Relaxed structures: Fm-3m MgS(100) on R-3c InF3(10-11)

8 cells of MgS(100) on 4 of InF3(10-11), with [010] along [1-210]; the film is strained by −0.5% and −1.9% in the plane and +0.9% along its normal. The learned potential PET-MAD placed the film on the substrate, for up to three pairs of terminations. DFT then relaxed up to 6 Å on each side of the interface, with the rest of the substrate held and the rest of the film rigid, and the same atoms of each slab alone.

The interface (120 F, 40 In, 56 Mg and 56 S atoms), relaxed in r2SCAN+rVV10:
272
Lattice="-10.1654 0 0 5.0827 -10.3072 0 0 0 53.76" pbc="T T F"
F -5.615 -9.184 7.164
F -3.073 -4.031 7.164
F -0.128 -7.903 7.272
F -7.752 -2.75 7.272
In -5.37 -8.4 8.909
F 2.786 -7.75 8.927
In -2.829 -3.246 8.909
F -4.838 -2.596 8.927
In 0.684 -8.162 9.002
In -6.94 -3.008 9.002
F -3.54 -9.358 9.342
F -0.999 -4.204 9.342
F 1.449 -10.006 9.394
F -6.175 -4.852 9.394
F -4.482 -6.819 9.881
F -1.941 -1.665 9.881
F 0.806 -6.393 9.982
F -6.818 -1.239 9.982
F -0.866 -8.809 10.356
F 1.675 -3.656 10.356
F 4.234 -9.354 10.672
F -3.39 -4.2 10.672
In -2.499 -9.971 11.019
In 0.042 -4.818 11.019
In -5.104 -5.219 11.133
In -2.563 -0.065 11.133
F -6.731 -6.385 11.534
F -4.189 -1.232 11.534
F -1.544 -6.104 11.594
F -9.168 -0.951 11.594
F 1.794 -8.623 12.058
F -3.319 -8.456 12.137
F -5.831 -3.469 12.058
F -0.778 -3.302 12.137
F 0.977 -5.693 12.694
F -6.647 -0.54 12.694
F -4.225 -5.847 12.876
F -1.683 -0.694 12.876
In 2.504 -6.999 13.246
In -5.12 -1.845 13.246
In -2.498 -6.933 13.255
In 0.043 -1.779 13.255
F -5.951 -8.137 13.633
F -0.868 -8.137 13.633
F -8.492 -2.983 13.633
F -3.409 -2.983 13.633
F -6.818 -5.361 14.301
F -1.736 -5.361 14.301
F -9.36 -0.208 14.301
F -4.277 -0.208 14.301
F -3.409 -7.739 14.97
F 1.673 -7.739 14.97
F -5.951 -2.586 14.97
F -0.868 -2.586 14.97
In -5.083 -8.913 15.356
In 0 -8.913 15.356
In -7.624 -3.76 15.356
In -2.541 -3.76 15.356
F -1.673 -10.087 15.742
F 3.409 -10.087 15.742
F -4.215 -4.933 15.742
F 0.868 -4.933 15.742
F -5.888 -7.311 16.411
F -0.806 -7.311 16.411
F -8.43 -2.158 16.411
F -3.347 -2.158 16.411
F -4.215 -9.69 17.08
F 0.868 -9.69 17.08
F -6.756 -4.536 17.08
F -1.673 -4.536 17.08
In -5.083 -5.71 17.466
In 0 -5.71 17.466
In -7.624 -0.556 17.466
In -2.541 -0.556 17.466
F -3.409 -6.883 17.852
F 1.673 -6.883 17.852
F -5.951 -1.73 17.852
F -0.868 -1.73 17.852
F -1.736 -9.262 18.521
F 3.347 -9.262 18.521
F -4.277 -4.108 18.521
F 0.806 -4.108 18.521
F -5.951 -6.486 19.189
F -0.868 -6.486 19.189
F -8.492 -1.333 19.189
F -3.409 -1.333 19.189
In -2.541 -7.66 19.576
In 2.541 -7.66 19.576
In -5.083 -2.506 19.576
In 0 -2.506 19.576
F -4.215 -8.834 19.962
F 0.868 -8.834 19.962
F -6.756 -3.68 19.962
F -1.673 -3.68 19.962
F -3.347 -6.058 20.631
F 1.736 -6.058 20.631
F -5.888 -0.905 20.631
F -0.805 -0.905 20.631
F -1.673 -8.437 21.299
F 3.409 -8.437 21.299
F -4.215 -3.283 21.299
F 0.868 -3.283 21.299
In -5.083 -9.61 21.686
In 0 -9.61 21.686
In -7.624 -4.457 21.686
In -2.541 -4.457 21.686
F -5.951 -5.63 22.072
F -0.868 -5.63 22.072
F -8.492 -0.477 22.072
F -3.409 -0.477 22.072
F -4.277 -8.008 22.74
F 0.806 -8.008 22.74
F -6.819 -2.855 22.74
F -1.736 -2.855 22.74
F -3.384 -5.325 23.362
F 1.679 -5.319 23.385
F -5.908 -0.059 23.424
F -0.853 -0.005 23.427
In -0.045 -6.46 23.791
In -5.156 -6.392 23.788
In -7.565 -1.225 23.791
In -2.46 -1.225 23.811
F 0.998 -2.504 24.048
F -1.673 -7.66 24.289
F -4.09 -2.331 24.382
F 3.447 -7.559 24.604
F -5.694 -4.568 24.605
F -3.435 -9.924 24.708
F -0.724 -4.775 24.747
F 1.753 -9.934 24.842
F -1.41 -2.059 25.416
F -4.266 -6.942 25.537
F -6.688 -2.069 25.482
F 0.807 -7.157 25.572
In 0.273 -3.287 25.792
In -2.821 -8.336 25.914
In -4.989 -3.172 26.024
In 2.312 -8.438 26.17
F -1.432 -9.769 26.446
F 2.041 -4.271 26.442
F -3.102 -3.813 26.778
F -9.248 -1.579 26.758
F 3.575 -9.939 26.854
F -1.957 -6.701 26.868
F -5.453 -4.853 27.101
F -4.175 -8.985 27.348
F -0.384 -4.411 27.362
F -4.832 -1.581 27.398
F 3.083 -7.078 27.537
F 1.082 -9.263 27.682
In -2.126 -5.086 28.118
In -0.098 -0.407 28.13
In -7.159 -5.049 28.166
In -0.691 -10.229 28.28
F -1.023 -2.282 28.645
F -6.625 -3.082 28.728
F -1.28 -8.291 28.823
F -3.898 -5.581 28.958
F 1.231 -5.499 28.993
F -8.343 -0.41 28.992
S -1.281 -5.329 30.529
S -1.072 -0.06 30.497
Mg -6.265 -2.868 30.628
Mg -1.117 -2.719 30.558
Mg -1.18 -7.915 30.7
S -6.336 -5.439 30.712
S -6.024 -0.336 30.699
S -3.659 -2.783 30.778
S -3.705 -8.011 30.937
S 1.388 -8.023 30.895
Mg -3.804 -5.442 30.872
Mg 1.26 -5.409 30.896
S 1.355 -2.813 30.95
Mg -8.636 -0.251 30.905
Mg -6.238 -7.917 30.956
Mg -3.549 -0.247 31.006
Mg -3.692 -2.825 33.342
Mg -3.687 -7.968 33.421
S -1.154 -7.959 33.426
Mg 1.372 -7.968 33.409
S -6.225 -2.8 33.431
S -1.169 -2.793 33.433
Mg 1.379 -2.82 33.417
S 3.922 -7.973 33.498
Mg -6.277 -5.359 33.481
S -3.721 -5.383 33.451
Mg -1.196 -5.359 33.533
S 1.337 -5.401 33.467
S -8.745 -0.239 33.472
S -3.65 -0.247 33.498
Mg -1.103 -0.25 33.568
Mg -6.202 -0.238 33.557
Mg -6.237 -7.964 36.085
S -3.696 -7.964 36.085
Mg -1.154 -7.964 36.085
S 1.387 -7.964 36.085
S -6.237 -5.387 36.085
Mg -3.696 -5.387 36.085
S -1.154 -5.387 36.085
Mg 1.387 -5.387 36.085
S -8.778 -2.81 36.085
Mg -6.237 -2.81 36.085
S -3.696 -2.81 36.085
Mg -1.154 -2.81 36.085
Mg -8.778 -0.234 36.085
S -6.237 -0.234 36.085
Mg -3.696 -0.234 36.085
S -1.154 -0.234 36.085
S -6.237 -7.964 38.7
Mg -3.696 -7.964 38.7
S -1.154 -7.964 38.7
Mg 1.387 -7.964 38.7
Mg -6.237 -5.387 38.7
S -3.696 -5.387 38.7
Mg -1.154 -5.387 38.7
S 1.387 -5.387 38.7
Mg -8.778 -2.81 38.7
S -6.237 -2.81 38.7
Mg -3.696 -2.81 38.7
S -1.154 -2.81 38.7
S -8.778 -0.234 38.7
Mg -6.237 -0.234 38.7
S -3.696 -0.234 38.7
Mg -1.154 -0.234 38.7
Mg -6.237 -7.964 41.314
S -3.696 -7.964 41.314
Mg -1.154 -7.964 41.314
S 1.387 -7.964 41.314
S -6.237 -5.387 41.314
Mg -3.696 -5.387 41.314
S -1.154 -5.387 41.314
Mg 1.387 -5.387 41.314
S -8.778 -2.81 41.314
Mg -6.237 -2.81 41.314
S -3.696 -2.81 41.314
Mg -1.154 -2.81 41.314
Mg -8.778 -0.234 41.314
S -6.237 -0.234 41.314
Mg -3.696 -0.234 41.314
S -1.154 -0.234 41.314
S -1.155 -7.967 43.895
S 3.928 -7.967 43.895
S -3.696 -5.39 43.895
S 1.387 -5.39 43.895
S -6.237 -2.813 43.895
S -1.155 -2.813 43.895
S -8.779 -0.236 43.895
S -3.696 -0.236 43.895
Mg -3.696 -7.965 43.979
Mg 1.387 -7.965 43.979
Mg -6.237 -5.388 43.979
Mg -1.155 -5.388 43.979
Mg -3.696 -2.812 43.979
Mg 1.387 -2.812 43.979
Mg -6.237 -0.235 43.979
Mg -1.155 -0.235 43.979
Mg -1.156 -7.965 46.417
Mg 3.927 -7.965 46.417
Mg -3.697 -5.388 46.417
Mg 1.385 -5.388 46.417
Mg -6.239 -2.812 46.417
Mg -1.156 -2.812 46.417
Mg -8.78 -0.235 46.417
Mg -3.697 -0.235 46.417
S -3.696 -7.967 46.606
S 1.387 -7.967 46.606
S -6.237 -5.39 46.606
S -1.155 -5.39 46.606
S -3.696 -2.813 46.606
S 1.387 -2.813 46.606
S -6.237 -0.237 46.606
S -1.155 -0.237 46.606

The strained slab of Fm-3m MgS(100) alone (56 Mg and 56 S atoms), relaxed in r2SCAN+rVV10:
112
Lattice="-10.1654 0 0 5.0827 -10.3072 0 0 0 30.24" pbc="T T F"
S -3.696 -7.954 7.199
S 1.386 -7.954 7.199
S -6.238 -5.377 7.199
S -1.155 -5.377 7.199
S -8.779 -2.8 7.199
S -3.696 -2.8 7.199
S -6.238 -0.223 7.199
S -1.155 -0.223 7.199
Mg -6.238 -7.953 7.393
Mg -1.155 -7.953 7.393
Mg -3.697 -5.376 7.393
Mg 1.386 -5.376 7.393
Mg -6.238 -2.8 7.393
Mg -1.155 -2.8 7.393
Mg -8.779 -0.223 7.393
Mg -3.697 -0.223 7.393
Mg -3.696 -7.952 9.843
Mg 1.387 -7.952 9.843
Mg -6.237 -5.375 9.843
Mg -1.154 -5.375 9.843
Mg -8.779 -2.798 9.843
Mg -3.696 -2.798 9.843
Mg -6.237 -0.221 9.843
Mg -1.155 -0.221 9.843
S -6.237 -7.952 9.909
S -1.154 -7.952 9.909
S -3.696 -5.375 9.909
S 1.387 -5.375 9.909
S -6.237 -2.798 9.909
S -1.155 -2.798 9.909
S -8.778 -0.222 9.909
S -3.696 -0.222 9.909
Mg -6.237 -7.948 12.505
S -3.695 -7.948 12.505
Mg -1.154 -7.948 12.505
S 1.388 -7.948 12.505
S -6.237 -5.372 12.505
Mg -3.695 -5.372 12.505
S -1.154 -5.372 12.505
Mg 1.388 -5.372 12.505
S -8.778 -2.795 12.505
Mg -6.237 -2.795 12.505
S -3.695 -2.795 12.505
Mg -1.154 -2.795 12.505
Mg -8.778 -0.218 12.505
S -6.237 -0.218 12.505
Mg -3.695 -0.218 12.505
S -1.154 -0.218 12.505
S -6.237 -7.948 15.12
Mg -3.695 -7.948 15.12
S -1.154 -7.948 15.12
Mg 1.388 -7.948 15.12
Mg -6.237 -5.372 15.12
S -3.695 -5.372 15.12
Mg -1.154 -5.372 15.12
S 1.388 -5.372 15.12
Mg -8.778 -2.795 15.12
S -6.237 -2.795 15.12
Mg -3.695 -2.795 15.12
S -1.154 -2.795 15.12
S -8.778 -0.218 15.12
Mg -6.237 -0.218 15.12
S -3.695 -0.218 15.12
Mg -1.154 -0.218 15.12
Mg -6.237 -7.948 17.734
S -3.695 -7.948 17.734
Mg -1.154 -7.948 17.734
S 1.388 -7.948 17.734
S -6.237 -5.372 17.734
Mg -3.695 -5.372 17.734
S -1.154 -5.372 17.734
Mg 1.388 -5.372 17.734
S -8.778 -2.795 17.734
Mg -6.237 -2.795 17.734
S -3.695 -2.795 17.734
Mg -1.154 -2.795 17.734
Mg -8.778 -0.218 17.734
S -6.237 -0.218 17.734
Mg -3.695 -0.218 17.734
S -1.154 -0.218 17.734
S -6.237 -7.951 20.316
S -1.154 -7.951 20.316
S -3.695 -5.374 20.316
S 1.387 -5.374 20.316
S -6.237 -2.797 20.316
S -1.154 -2.797 20.316
S -8.778 -0.221 20.316
S -3.695 -0.221 20.316
Mg -3.696 -7.95 20.4
Mg 1.387 -7.95 20.4
Mg -6.237 -5.373 20.4
Mg -1.154 -5.373 20.4
Mg -8.778 -2.796 20.4
Mg -3.696 -2.796 20.4
Mg -6.237 -0.219 20.4
Mg -1.154 -0.219 20.4
Mg -6.238 -7.95 22.837
Mg -1.155 -7.95 22.837
Mg -3.697 -5.373 22.837
Mg 1.386 -5.373 22.837
Mg -6.238 -2.796 22.837
Mg -1.155 -2.796 22.837
Mg -8.78 -0.219 22.837
Mg -3.697 -0.219 22.837
S -3.696 -7.952 23.026
S 1.387 -7.952 23.026
S -6.237 -5.375 23.026
S -1.154 -5.375 23.026
S -8.778 -2.798 23.026
S -3.696 -2.798 23.026
S -6.237 -0.221 23.026
S -1.154 -0.221 23.026

The interface (120 F, 40 In, 56 Mg and 56 S atoms), relaxed in r2SCAN+rVV10:
272
Lattice="-10.1654 0 0 5.0827 -10.3072 0 0 0 53.76" pbc="T T F"
F -5.536 -8.327 6.609
F -2.995 -3.173 6.609
In -5.479 -8.459 8.523
In -2.938 -3.305 8.523
F -3.71 -9.585 8.691
F 2.608 -8.962 8.745
F -1.169 -4.431 8.691
F -5.016 -3.809 8.745
F -4.661 -6.659 9.184
F -2.12 -1.506 9.184
F -0.911 -9.947 9.412
F 1.63 -4.794 9.412
In -2.597 -10.177 10.341
In -0.056 -5.023 10.341
In 2.511 -10.175 10.432
F 4.439 -9.292 10.416
In -5.113 -5.021 10.432
F -3.185 -4.139 10.416
F -1.522 -6.394 10.802
F -6.712 -6.274 10.845
F -9.146 -1.24 10.802
F -4.171 -1.12 10.845
F -3.237 -8.545 11.417
F -0.696 -3.392 11.417
F 1.733 -8.578 11.485
F -5.891 -3.424 11.485
F -4.253 -5.937 12.103
F 0.855 -5.837 12.056
F -1.711 -0.784 12.103
F -6.769 -0.684 12.056
In -2.521 -6.967 12.568
In 2.517 -6.968 12.568
In -5.107 -1.815 12.568
In 0.02 -1.813 12.568
F -5.991 -8.143 12.986
F -0.867 -8.145 12.965
F -8.491 -2.991 12.965
F -3.449 -2.99 12.986
F -6.85 -5.35 13.585
F -1.762 -5.321 13.557
F -9.386 -0.168 13.557
F -4.309 -0.196 13.585
F -3.409 -7.739 14.296
F 1.673 -7.739 14.296
F -5.951 -2.586 14.296
F -0.868 -2.586 14.296
In -5.083 -8.913 14.682
In 0 -8.913 14.682
In -7.624 -3.76 14.682
In -2.541 -3.76 14.682
F -1.673 -10.087 15.068
F 3.409 -10.087 15.068
F -4.215 -4.933 15.068
F 0.868 -4.933 15.068
F -5.888 -7.311 15.737
F -0.806 -7.311 15.737
F -8.43 -2.158 15.737
F -3.347 -2.158 15.737
F -4.215 -9.69 16.406
F 0.868 -9.69 16.406
F -6.756 -4.536 16.406
F -1.673 -4.536 16.406
In -5.083 -5.71 16.792
In 0 -5.71 16.792
In -7.624 -0.556 16.792
In -2.541 -0.556 16.792
F -3.409 -6.883 17.178
F 1.673 -6.883 17.178
F -5.951 -1.73 17.178
F -0.868 -1.73 17.178
F -1.736 -9.262 17.847
F 3.347 -9.262 17.847
F -4.277 -4.108 17.847
F 0.806 -4.108 17.847
F -5.951 -6.486 18.515
F -0.868 -6.486 18.515
F -8.492 -1.333 18.515
F -3.409 -1.333 18.515
In -2.541 -7.66 18.902
In 2.541 -7.66 18.902
In -5.083 -2.506 18.902
In 0 -2.506 18.902
F -4.215 -8.834 19.288
F 0.868 -8.834 19.288
F -6.756 -3.68 19.288
F -1.673 -3.68 19.288
F -3.347 -6.058 19.956
F 1.736 -6.058 19.956
F -5.888 -0.905 19.956
F -0.805 -0.905 19.956
F -1.673 -8.437 20.625
F 3.409 -8.437 20.625
F -4.215 -3.283 20.625
F 0.868 -3.283 20.625
In -5.083 -9.61 21.011
In 0 -9.61 21.011
In -7.624 -4.457 21.011
In -2.541 -4.457 21.011
F -5.951 -5.63 21.398
F -0.868 -5.63 21.398
F -8.492 -0.477 21.398
F -3.409 -0.477 21.398
F -4.277 -8.008 22.066
F 0.806 -8.008 22.066
F -6.819 -2.855 22.066
F -1.736 -2.855 22.066
F -3.409 -5.233 22.735
F 1.673 -5.233 22.735
F -5.951 -0.079 22.735
F -0.868 -0.079 22.735
In -5.083 -6.407 23.121
In 0 -6.407 23.121
In -7.624 -1.253 23.121
In -2.541 -1.253 23.121
F -1.673 -7.58 23.507
F 3.409 -7.58 23.507
F -4.215 -2.427 23.507
F 0.868 -2.427 23.507
F -5.8 -4.739 24.095
F -3.367 -10.032 24.262
F 1.903 -9.97 24.322
F -0.685 -4.8 24.274
F 0.752 -7.386 24.75
F -4.225 -7.279 24.803
F -1.682 -2.096 24.814
F -6.678 -1.986 24.824
In -2.507 -8.407 25.196
In -5.049 -3.224 25.25
In 2.542 -8.213 25.282
In 0.038 -3.124 25.323
F 1.774 -4.146 25.581
F -0.866 -9.571 25.685
F -6.84 -6.44 25.939
F 4.102 -9.365 26.007
F -3.475 -4.42 25.98
F -1.84 -6.708 26.125
F -4.178 -1.638 26.277
F 0.385 -1.382 26.525
F -3.396 -8.891 27.037
F 0.77 -6.18 27.012
F -5.944 -3.971 26.952
F 1.556 -8.885 27.064
F -0.988 -3.789 27.056
In -7.653 -5.053 27.394
In -5.013 -0.11 27.366
In -2.334 -5.274 27.492
In -5.005 -9.99 27.64
F -6.766 -1.144 27.654
F -8.488 -3.235 27.986
F -0.697 -8.852 28.445
F 2.889 -6.82 28.408
F -1.188 -6.404 28.718
In 0.771 -7.322 28.755
F 4.085 -8.965 28.98
F -3.704 -5.406 28.971
F -3.895 -0.689 28.991
F -9.125 -0.522 29.259
In -7.571 -1.998 29.383
F 1.236 -5.343 29.46
F -6.198 -3.502 29.56
Mg 3.897 -8.333 30.89
S 1.224 -8.28 30.967
Mg -3.749 -5.654 30.977
Mg -3.799 -0.669 30.955
S -6.399 -0.579 31.144
S -3.759 -8.206 31.282
S -6.305 -5.866 31.449
Mg 1.339 -5.541 31.404
S -3.687 -3.138 31.396
S 1.303 -2.971 31.371
S -1.319 -0.555 31.389
Mg -1.313 -8.195 31.461
S -1.222 -5.643 31.489
Mg -6.099 -3.436 31.525
Mg -9.031 -0.352 31.534
Mg -1.241 -3.109 31.596
Mg -3.825 -8.183 33.94
S -3.842 -0.504 33.921
S -1.214 -8.304 33.96
S 3.806 -8.301 34.012
Mg -6.29 -5.776 33.984
Mg -1.268 -5.68 33.999
S 1.304 -5.686 33.982
S -6.321 -3.119 34.005
Mg -3.754 -3.109 33.977
Mg -6.329 -0.562 34.022
S -8.858 -0.486 34.023
Mg -1.305 -0.499 33.971
Mg 1.321 -8.27 34.106
S -3.776 -5.67 34.063
S -1.194 -3.073 34.077
Mg 1.332 -3.074 34.058
S -3.784 -8.259 36.627
Mg -1.242 -8.259 36.627
S 1.299 -8.259 36.627
Mg 3.84 -8.259 36.627
S -6.325 -5.682 36.627
Mg -3.784 -5.682 36.627
S -1.242 -5.682 36.627
Mg 1.299 -5.682 36.627
Mg -6.325 -3.106 36.627
S -3.784 -3.106 36.627
Mg -1.242 -3.106 36.627
S 1.299 -3.106 36.627
Mg -8.867 -0.529 36.627
S -6.325 -0.529 36.627
Mg -3.784 -0.529 36.627
S -1.242 -0.529 36.627
Mg -3.784 -8.259 39.241
S -1.242 -8.259 39.241
Mg 1.299 -8.259 39.241
S 3.84 -8.259 39.241
Mg -6.325 -5.682 39.241
S -3.784 -5.682 39.241
Mg -1.242 -5.682 39.241
S 1.299 -5.682 39.241
S -6.325 -3.106 39.241
Mg -3.784 -3.106 39.241
S -1.242 -3.106 39.241
Mg 1.299 -3.106 39.241
S -8.867 -0.529 39.241
Mg -6.325 -0.529 39.241
S -3.784 -0.529 39.241
Mg -1.242 -0.529 39.241
S -3.784 -8.259 41.856
Mg -1.242 -8.259 41.856
S 1.299 -8.259 41.856
Mg 3.84 -8.259 41.856
S -6.325 -5.682 41.856
Mg -3.784 -5.682 41.856
S -1.242 -5.682 41.856
Mg 1.299 -5.682 41.856
Mg -6.325 -3.106 41.856
S -3.784 -3.106 41.856
Mg -1.242 -3.106 41.856
S 1.299 -3.106 41.856
Mg -8.867 -0.529 41.856
S -6.325 -0.529 41.856
Mg -3.784 -0.529 41.856
S -1.242 -0.529 41.856
S -1.243 -8.262 44.437
S 3.84 -8.262 44.437
S -3.784 -5.685 44.437
S 1.299 -5.685 44.437
S -6.325 -3.108 44.437
S -1.243 -3.108 44.437
S -8.867 -0.532 44.437
S -3.784 -0.532 44.437
Mg -3.784 -8.261 44.521
Mg 1.299 -8.261 44.521
Mg -6.326 -5.684 44.521
Mg -1.243 -5.684 44.521
Mg -3.784 -3.107 44.521
Mg 1.299 -3.107 44.521
Mg -6.326 -0.53 44.521
Mg -1.243 -0.53 44.521
Mg -1.244 -8.261 46.959
Mg 3.839 -8.261 46.959
Mg -3.785 -5.684 46.959
Mg 1.297 -5.684 46.959
Mg -6.327 -3.107 46.959
Mg -1.244 -3.107 46.959
Mg -8.868 -0.53 46.959
Mg -3.785 -0.53 46.959
S -3.784 -8.262 47.148
S 1.298 -8.262 47.148
S -6.326 -5.686 47.148
S -1.243 -5.686 47.148
S -3.784 -3.109 47.148
S 1.298 -3.109 47.148
S -6.326 -0.532 47.148
S -1.243 -0.532 47.148

The interface (120 F, 40 In, 56 Mg and 56 S atoms), relaxed in r2SCAN+rVV10:
272
Lattice="-10.1654 0 0 5.0827 -10.3072 0 0 0 53.76" pbc="T T F"
F -5.158 -8.122 6.558
F -2.617 -2.969 6.558
In -5.024 -7.762 8.442
In -2.483 -2.609 8.442
F -5.801 -5.788 8.566
F -3.259 -0.634 8.566
F -3.753 -9.38 8.957
F -1.212 -4.226 8.957
F 3.697 -8.825 9.484
F -3.927 -3.671 9.484
F -0.869 -9.801 9.617
F 1.672 -4.648 9.617
F -3.873 -6.744 9.817
F -1.332 -1.59 9.817
In 2.521 -10.245 10.417
In -5.103 -5.092 10.417
In -2.564 -10.071 10.516
In -0.022 -4.917 10.516
F -6.587 -6.377 11.018
F -1.485 -6.29 10.952
F -4.046 -1.224 11.018
F -9.109 -1.137 10.952
F 1.795 -8.61 11.47
F -5.829 -3.456 11.47
F -3.314 -8.584 11.713
F -0.772 -3.431 11.713
F 0.9 -5.859 12.152
F -4.053 -5.587 12.174
F -6.724 -0.706 12.152
F -1.512 -0.434 12.174
In 2.526 -7.018 12.666
In -2.532 -6.917 12.674
In -5.099 -1.864 12.666
In 0.01 -1.763 12.674
F -5.933 -8.121 13.064
F -0.865 -8.118 13.055
F -8.489 -2.964 13.055
F -3.392 -2.967 13.064
F -6.864 -5.361 13.685
F -1.702 -5.353 13.733
F -9.326 -0.2 13.733
F -4.322 -0.207 13.685
F -3.409 -7.739 14.391
F 1.673 -7.739 14.391
F -5.951 -2.586 14.391
F -0.868 -2.586 14.391
In -5.083 -8.913 14.777
In 0 -8.913 14.777
In -7.624 -3.76 14.777
In -2.541 -3.76 14.777
F -1.673 -10.087 15.163
F 3.409 -10.087 15.163
F -4.215 -4.933 15.163
F 0.868 -4.933 15.163
F -5.888 -7.311 15.832
F -0.806 -7.311 15.832
F -8.43 -2.158 15.832
F -3.347 -2.158 15.832
F -4.215 -9.69 16.501
F 0.868 -9.69 16.501
F -6.756 -4.536 16.501
F -1.673 -4.536 16.501
In -5.083 -5.71 16.887
In 0 -5.71 16.887
In -7.624 -0.556 16.887
In -2.541 -0.556 16.887
F -3.409 -6.883 17.273
F 1.673 -6.883 17.273
F -5.951 -1.73 17.273
F -0.868 -1.73 17.273
F -1.736 -9.262 17.942
F 3.347 -9.262 17.942
F -4.277 -4.108 17.942
F 0.806 -4.108 17.942
F -5.951 -6.486 18.61
F -0.868 -6.486 18.61
F -8.492 -1.333 18.61
F -3.409 -1.333 18.61
In -2.541 -7.66 18.997
In 2.541 -7.66 18.997
In -5.083 -2.506 18.997
In 0 -2.506 18.997
F -4.215 -8.834 19.383
F 0.868 -8.834 19.383
F -6.756 -3.68 19.383
F -1.673 -3.68 19.383
F -3.347 -6.058 20.052
F 1.736 -6.058 20.052
F -5.888 -0.905 20.052
F -0.805 -0.905 20.052
F -1.673 -8.437 20.72
F 3.409 -8.437 20.72
F -4.215 -3.283 20.72
F 0.868 -3.283 20.72
In -5.083 -9.61 21.106
In 0 -9.61 21.106
In -7.624 -4.457 21.106
In -2.541 -4.457 21.106
F -5.951 -5.63 21.493
F -0.868 -5.63 21.493
F -8.492 -0.477 21.493
F -3.409 -0.477 21.493
F -4.277 -8.008 22.161
F 0.806 -8.008 22.161
F -6.819 -2.855 22.161
F -1.736 -2.855 22.161
F -3.409 -5.233 22.83
F 1.673 -5.233 22.83
F -5.951 -0.079 22.83
F -0.868 -0.079 22.83
In -5.083 -6.407 23.216
In 0 -6.407 23.216
In -7.624 -1.253 23.216
In -2.541 -1.253 23.216
F -1.673 -7.58 23.602
F 3.409 -7.58 23.602
F -4.215 -2.427 23.602
F 0.868 -2.427 23.602
F -3.307 -9.975 24.329
F 1.806 -9.965 24.297
F -0.815 -4.819 24.264
F -5.718 -4.798 24.409
F -4.258 -7.259 24.92
F 0.966 -7.204 24.892
F -6.814 -2.145 24.861
F -1.648 -2.04 24.907
In -2.538 -8.322 25.344
In 0.005 -3.251 25.312
In 2.624 -8.407 25.356
In -5.063 -3.035 25.392
F -0.833 -9.439 25.632
F 1.677 -4.411 25.716
F -3.377 -4.097 25.841
F 4.187 -9.571 26.171
F -1.82 -6.589 26.244
F 0.704 -1.612 26.337
F -6.729 -6.82 26.397
F -4.23 -1.416 26.459
F 1.656 -9.1 27.064
F -3.394 -9.046 27.12
F -0.991 -3.852 27.066
F -6.006 -3.8 27.126
F -6.638 -1.238 27.191
In -7.556 -5.256 27.406
In -0.089 -10.083 27.477
In -2.592 -5.102 27.453
F 0.804 -6.206 27.685
In -9.879 -0.128 27.679
F -4.23 -6.013 27.96
F -0.932 -8.279 28.08
F -8.317 -3.6 28.379
In -6.693 -2.37 28.92
F -8.581 -1.141 28.875
F -1.136 -0.106 29.103
F -6.668 -5.558 29.222
F -4.539 -2.698 29.154
F -1.599 -5.395 29.27
In -0.071 -6.903 29.436
F -5.946 -0.309 29.405
F 1.352 -8.355 29.652
Mg -3.952 -2.816 31.057
Mg -1.335 -0.196 31.112
Mg -6.501 -5.534 31.159
S 1.03 -5.45 31.229
S -6.662 -2.866 31.295
S -1.406 -2.743 31.319
S -1.402 -7.899 31.361
S -3.995 -5.349 31.417
Mg -6.396 -0.141 31.426
S 3.794 -7.997 31.503
Mg -1.548 -5.199 31.543
Mg 1.016 -2.684 31.544
S -8.956 -0.144 31.524
Mg 1.386 -8.251 31.616
Mg -3.935 -7.912 31.624
S -3.884 -0.373 31.58
S -6.535 -5.356 33.989
Mg -3.987 -5.333 34.013
S 1.145 -2.832 34.042
Mg -1.444 -2.735 34.005
S -6.47 -0.22 34.047
S 1.147 -7.956 34.084
Mg 3.725 -7.963 34.057
S -3.88 -7.903 34.125
Mg -1.364 -7.931 34.111
Mg 1.132 -5.401 34.076
S -1.392 -5.347 34.061
S -3.974 -2.831 34.076
Mg -3.897 -0.297 34.082
Mg -9.027 -0.199 34.051
S -1.371 -0.215 34.119
Mg -6.473 -2.802 34.157
Mg -3.937 -7.949 36.688
S -1.396 -7.949 36.688
Mg 1.146 -7.949 36.688
S 3.687 -7.949 36.688
Mg -6.478 -5.372 36.688
S -3.937 -5.372 36.688
Mg -1.396 -5.372 36.688
S 1.146 -5.372 36.688
S -6.478 -2.796 36.688
Mg -3.937 -2.796 36.688
S -1.396 -2.796 36.688
Mg 1.146 -2.796 36.688
S -9.02 -0.219 36.688
Mg -6.478 -0.219 36.688
S -3.937 -0.219 36.688
Mg -1.396 -0.219 36.688
S -3.937 -7.949 39.303
Mg -1.396 -7.949 39.303
S 1.146 -7.949 39.303
Mg 3.687 -7.949 39.303
S -6.478 -5.372 39.303
Mg -3.937 -5.372 39.303
S -1.396 -5.372 39.303
Mg 1.146 -5.372 39.303
Mg -6.478 -2.796 39.303
S -3.937 -2.796 39.303
Mg -1.396 -2.796 39.303
S 1.146 -2.796 39.303
Mg -9.02 -0.219 39.303
S -6.478 -0.219 39.303
Mg -3.937 -0.219 39.303
S -1.396 -0.219 39.303
Mg -3.937 -7.949 41.917
S -1.396 -7.949 41.917
Mg 1.146 -7.949 41.917
S 3.687 -7.949 41.917
Mg -6.478 -5.372 41.917
S -3.937 -5.372 41.917
Mg -1.396 -5.372 41.917
S 1.146 -5.372 41.917
S -6.478 -2.796 41.917
Mg -3.937 -2.796 41.917
S -1.396 -2.796 41.917
Mg 1.146 -2.796 41.917
S -9.02 -0.219 41.917
Mg -6.478 -0.219 41.917
S -3.937 -0.219 41.917
Mg -1.396 -0.219 41.917
S -3.937 -7.952 44.498
S 1.145 -7.952 44.498
S -6.479 -5.375 44.498
S -1.396 -5.375 44.498
S -3.937 -2.798 44.498
S 1.146 -2.798 44.498
S -6.479 -0.221 44.498
S -1.396 -0.221 44.498
Mg -1.396 -7.95 44.583
Mg 3.687 -7.95 44.583
Mg -3.937 -5.374 44.583
Mg 1.145 -5.374 44.583
Mg -6.479 -2.797 44.583
Mg -1.396 -2.797 44.583
Mg -9.02 -0.22 44.583
Mg -3.937 -0.22 44.583
Mg -3.939 -7.95 47.02
Mg 1.144 -7.95 47.02
Mg -6.48 -5.374 47.02
Mg -1.397 -5.374 47.02
Mg -3.939 -2.797 47.02
Mg 1.144 -2.797 47.02
Mg -6.48 -0.22 47.02
Mg -1.397 -0.22 47.02
S -1.396 -7.952 47.209
S 3.687 -7.952 47.209
S -3.937 -5.375 47.209
S 1.145 -5.375 47.209
S -6.479 -2.799 47.209
S -1.396 -2.799 47.209
S -9.02 -0.222 47.209
S -3.937 -0.222 47.209
